Relaxed crystal structures

WSi (Cmcm), relaxed in r2SCAN:
{"group": "Cmcm", "cell": {"a": 3.072, "b": 8.838, "c": 4.155}, "sites": [["W", "4c", 0, 0.1387, 0.25], ["Si", "4c", 0, 0.4148, 0.25]]}
